Relaxed surfaces of CsRbMgCd2Te4 (Pbam)

Miller indices refer to the conventional cell with roughly a = 6.6 Å, b = 12.9 Å, c = 15.5 Å. A slab's termination, or an adsorbate's site, needn't be the most stable one. Unless it was free, the lattice is the bulk crystal's, which may come from another functional.

A (001) slab (8 Cd, 4 Cs, 4 Mg, 4 Rb and 16 Te atoms), relaxed in r2SCAN+rVV10:
36
Lattice="6.6395 0 0 0 12.8752 0 0 0 31.8459" pbc="T T F"
Rb 1.893 1.517 8.847
Rb 1.427 7.954 8.847
Te 5.181 1.653 10.273
Te 1.903 4.754 10.299
Te 4.778 8.09 10.273
Te 1.417 11.192 10.299
Cd 3.406 2.955 12.047
Cd 0.005 3.544 11.951
Mg 3.388 6.411 11.989
Cd 6.553 9.393 12.047
Cd 3.315 9.981 11.951
Mg 6.572 12.849 11.989
Te 1.506 1.621 13.635
Te 1.814 8.059 13.635
Te 4.871 4.821 13.731
Te 5.088 11.259 13.731
Cs 4.86 1.625 15.949
Cs 1.541 4.813 15.897
Cs 5.099 8.062 15.949
Cs 1.779 11.25 15.897
Te 1.551 1.616 18.115
Te 1.769 8.054 18.115
Te 4.826 4.816 18.21
Te 5.134 11.254 18.21
Cd 0.087 3.483 19.799
Cd 3.233 9.92 19.799
Mg 0.068 0.026 19.857
Cd 3.324 2.894 19.895
Mg 3.252 6.464 19.857
Cd 6.635 9.331 19.895
Te 5.223 1.683 21.547
Te 4.736 8.121 21.547
Te 1.861 4.785 21.572
Te 1.458 11.222 21.572
Rb 5.213 4.921 22.999
Rb 4.747 11.359 22.999

A (001) slab (8 Cd, 4 Cs, 4 Mg, 4 Rb and 16 Te atoms), relaxed in r2SCAN+rVV10 with the first 14 atoms held:
36
Lattice="6.6395 0 0 0 12.8752 0 0 0 29.7419" pbc="T T F"
Mg 0 0 11.991
Cd 3.327 2.937 12.007
Cd 0.008 3.501 12.007
Mg 3.32 6.438 11.991
Cd 6.632 9.374 12.007
Cd 3.312 9.938 12.007
Te 1.5 1.627 13.695
Te 4.819 4.811 13.695
Te 1.82 8.064 13.695
Te 5.14 11.248 13.695
Cs 4.834 1.618 15.923
Cs 1.515 4.819 15.923
Cs 5.125 8.056 15.923
Cs 1.805 11.257 15.923
Rb 1.792 1.607 8.625
Rb 5.112 4.831 8.625
Rb 1.528 8.045 8.625
Rb 4.847 11.268 8.625
Te 5.128 1.618 10.186
Te 1.808 4.819 10.186
Te 4.831 8.056 10.186
Te 1.511 11.257 10.186
Te 1.497 1.631 17.817
Te 4.817 4.807 17.817
Te 1.822 8.068 17.817
Te 5.142 11.245 17.817
Mg 0 0 19.575
Mg 3.32 6.438 19.575
Cd 3.216 2.92 19.694
Cd 6.536 3.518 19.694
Cd 0.103 9.358 19.694
Cd 3.423 9.955 19.694
Te 5.112 1.612 21.226
Te 1.792 4.825 21.226
Te 4.847 8.05 21.226
Te 1.528 11.263 21.226

A (010) slab (8 Cd, 4 Cs, 4 Mg, 4 Rb and 16 Te atoms), relaxed in r2SCAN+rVV10:
36
Lattice="6.6395 0 0 0 15.4659 0 0 0 28.6912" pbc="T T F"
Cs 1.554 0 9.163
Rb 5.101 7.733 9.397
Te 4.883 2.125 9.562
Te 1.734 5.728 9.648
Te 1.734 9.738 9.648
Te 4.883 13.341 9.562
Cd 0.012 3.88 10.634
Cd 0.012 11.586 10.634
Mg 3.32 3.909 10.898
Mg 3.32 11.557 10.898
Cs 5.028 0 12.72
Te 1.706 2.236 12.687
Te 4.94 5.554 12.712
Rb 1.624 7.733 12.732
Te 4.94 9.912 12.712
Te 1.706 13.23 12.687
Cd 0.004 3.887 14.273
Cd 0.004 11.579 14.273
Cd 3.324 3.887 14.418
Cd 3.324 11.579 14.418
Cs 1.709 0 15.972
Te 5.025 2.236 16.004
Te 1.62 5.554 15.979
Rb 4.944 7.733 15.96
Te 1.62 9.912 15.979
Te 5.025 13.23 16.004
Mg 0 3.909 17.793
Mg 0 11.557 17.793
Cd 3.332 3.88 18.057
Cd 3.332 11.586 18.057
Te 5.053 5.728 19.044
Te 5.053 9.738 19.044
Te 1.563 2.125 19.129
Te 1.563 13.341 19.129
Rb 1.781 7.733 19.294
Cs 4.874 0 19.529

A (123) slab (24 Cd, 12 Cs, 12 Mg, 12 Rb and 48 Te atoms), relaxed in r2SCAN+rVV10:
108
Lattice="18.4961 0 0 -4.1957 20.7713 0 0 0 25.3593" pbc="T T F"
Te 4.726 11.775 8.548
Cd 6.679 3.975 8.642
Cd 4.597 14.589 8.614
Te 6.806 1.161 8.721
Te 0.061 11.618 8.729
Mg -0.159 14.313 8.739
Mg 1.926 3.715 8.785
Te 2.154 1.026 8.924
Cd 16.232 3.853 9.002
Te 9.118 11.445 8.997
Te 13.691 11.682 8.956
Te 11.226 0.869 9.106
Te 15.825 1.09 9.093
Cd 14.148 14.431 9.06
Te -0.057 5.456 9.157
Cs 2.305 8.545 9.19
Cs 16.018 8.497 9.158
Te 13.821 5.218 9.318
Cs 11.358 8.34 9.322
Te -2.134 16.012 9.293
Te 4.251 5.053 9.394
Te 9.001 5.149 9.378
Te 2.163 15.636 9.382
Cs 6.752 8.393 9.452
Te 6.9 15.733 9.459
Te 11.748 15.808 9.46
Rb 9.278 18.737 9.543
Rb 0.193 18.92 9.453
Rb 13.962 18.875 9.462
Rb 4.688 18.785 9.685
Cd 11.239 13.085 9.796
Cd 13.357 2.522 9.867
Mg 6.973 12.952 9.903
Mg 9.079 2.396 9.983
Cd 2.505 12.582 10.027
Cd 4.599 2.054 10.183
Cd -0.346 11.456 11.524
Cd 1.759 0.936 11.726
Mg 13.685 11.404 11.726
Mg 15.809 0.886 11.87
Cd 9.285 11.203 11.861
Cd 11.398 0.716 11.982
Te -0.138 8.634 12.262
Te 13.759 8.658 12.399
Te 4.323 8.45 12.47
Te 2.249 18.748 12.538
Te -2.235 18.884 12.451
Cs 11.336 5.375 12.576
Cs 15.971 5.423 12.631
Te 8.944 8.495 12.568
Rb 9.219 15.738 12.615
Te 11.668 18.921 12.559
Cs 1.953 5.268 12.728
Te 6.864 12.685 12.693
Rb -0.09 15.654 12.675
Rb 4.51 15.724 12.745
Rb 13.819 15.808 12.684
Te 6.866 18.777 12.666
Te 8.981 2.195 12.791
Cs 6.589 5.316 12.783
Te 2.061 12.541 12.801
Te 11.48 12.714 12.821
Te 13.601 2.24 12.889
Te -2.532 12.578 12.908
Te 4.166 2.033 12.96
Te 18.063 2.056 13.097
Cd 6.527 9.975 13.378
Mg 2.116 9.805 13.489
Cd 4.444 20.258 13.499
Cd 16.166 9.755 13.633
Mg 0.044 20.058 13.633
Cd 14.075 20.005 13.836
Cd 13.326 8.637 15.176
Cd 11.224 18.88 15.332
Mg 8.846 8.295 15.376
Cd 4.568 8.169 15.492
Mg 6.757 18.51 15.457
Cd 2.49 18.376 15.564
Rb 9.041 12.677 15.674
Rb 4.452 12.725 15.817
Cs 11.173 2.297 15.907
Rb 13.536 12.542 15.906
Rb -0.232 12.587 15.897
Te 1.981 15.654 15.899
Te 6.829 15.729 15.901
Cs 6.566 2.351 16.038
Te 4.104 5.472 16.041
Te 8.924 5.542 15.981
Te 13.674 5.638 15.965
Te 11.566 15.826 15.977
Te -2.633 15.45 16.066
Cs 15.62 2.146 16.17
Cs 1.907 2.193 16.201
Te -0.514 5.235 16.202
Te 2.1 9.601 16.267
Te 6.699 9.822 16.253
Cd -0.419 17.03 16.3
Cd 1.693 6.838 16.358
Te 15.771 9.664 16.436
Te 0.038 19.78 16.403
Te 4.611 20.017 16.363
Mg 15.999 6.975 16.574
Te 11.119 9.53 16.638
Mg 13.888 17.149 16.62
Te 13.668 19.844 16.63
Cd 11.246 6.716 16.717
Cd 9.132 16.873 16.746
Te 9.004 19.687 16.812

A (011) slab (16 Cd, 8 Cs, 8 Mg, 8 Rb and 32 Te atoms), relaxed in r2SCAN+rVV10:
72
Lattice="6.6395 0 0 0 20.1238 0 0 0 35.9959" pbc="T T F"
Te 1.766 15.927 8.141
Te 5.107 5.494 8.185
Cs 4.82 9.092 9.219
Rb 1.507 19.279 9.437
Cd 6.464 15.121 9.775
Cd 3.135 4.891 9.872
Mg 3.234 15.295 10.329
Mg 6.552 5.039 10.43
Te 4.861 13.024 10.451
Te 1.576 2.814 10.708
Te 1.528 7.469 10.687
Te 4.862 17.706 10.706
Cs 1.545 11.366 11.779
Rb 4.868 1.312 11.95
Te 1.763 15.133 12.788
Te 5.07 4.982 12.884
Cd 3.292 7.172 12.882
Cd 6.628 17.327 12.889
Cd 0.004 7.4 13.211
Te 4.859 9.594 13.16
Cd 3.324 17.552 13.2
Te 1.547 19.752 13.21
Cs 5.108 13.425 14.258
Rb 1.785 3.369 14.357
Te 1.781 7.013 15.375
Te 5.103 17.171 15.362
Mg 3.335 9.344 15.509
Mg 0.001 19.51 15.531
Te 5.156 1.75 15.711
Te 1.833 11.691 15.68
Rb 5.097 5.381 16.719
Cs 1.79 15.447 16.707
Cd 6.631 11.214 17.75
Cd 3.322 1.25 17.786
Te 4.816 9.064 17.856
Te 1.497 19.238 17.864
Te 1.824 3.763 18.139
Te 5.143 13.712 18.132
Cd 0.009 1.613 18.246
Cd 3.317 11.576 18.21
Rb 1.543 7.445 19.277
Cs 4.849 17.503 19.288
Te 4.807 1.135 20.316
Te 1.483 11.076 20.285
Mg 3.305 3.483 20.486
Mg 6.639 13.44 20.465
Te 4.859 5.813 20.62
Te 1.536 15.779 20.634
Rb 4.854 9.457 21.638
Cs 1.532 19.525 21.738
Te 1.78 3.232 22.836
Cd 6.636 5.427 22.785
Te 5.093 13.198 22.786
Cd 3.316 15.398 22.796
Cd 3.347 5.654 23.114
Te 1.57 7.844 23.111
Cd 0.011 15.624 23.107
Te 4.876 17.817 23.208
Rb 1.772 11.514 24.046
Cs 5.095 1.461 24.217
Te 5.112 5.357 25.309
Te 5.063 10.012 25.288
Te 1.777 15.244 25.29
Te 1.779 19.926 25.545
Mg 0.088 7.787 25.566
Mg 3.405 17.655 25.667
Cd 3.505 7.935 26.124
Cd 0.176 17.83 26.221
Rb 5.133 13.671 26.559
Cs 1.82 3.734 26.777
Te 1.532 7.332 27.811
Te 4.873 17.023 27.855
